Relaxed structures from a DFT study of the 180° domain wall on (11-20) in wurtzite BN

They can include metastable forms and reference structures, such as a clean host or a free molecule. Learned potentials proposed many of the starting structures, and made any amorphous part.

The unit cell (BN), relaxed in r2SCAN+rVV10:
{"group": "P6_3mc", "cell": {"a": 2.542, "c": 4.205}, "sites": [["B", "2b", "1/3", "2/3", 0.0627], ["N", "2b", "1/3", "2/3", 0.4373]]}

The unit cell (BN), relaxed in LDA:
{"group": "P6_3mc", "cell": {"a": 2.524, "c": 4.175}, "sites": [["B", "2b", "1/3", "2/3", 0.0628], ["N", "2b", "1/3", "2/3", 0.4372]]}

The unit cell (BN), relaxed in HSE06:
{"group": "P6_3mc", "cell": {"a": 2.535, "c": 4.191}, "sites": [["B", "2b", "1/3", "2/3", 0.0627], ["N", "2b", "1/3", "2/3", 0.4373]]}

The unit cell (BN), relaxed in r2SCAN:
{"group": "P6_3mc", "cell": {"a": 2.544, "c": 4.208}, "sites": [["B", "2b", "1/3", "2/3", 0.0627], ["N", "2b", "1/3", "2/3", 0.4373]]}

The unit cell (BN), relaxed in PBEsol:
{"group": "P6_3mc", "cell": {"a": 2.541, "c": 4.203}, "sites": [["B", "2b", "1/3", "2/3", 0.0628], ["N", "2b", "1/3", "2/3", 0.4372]]}
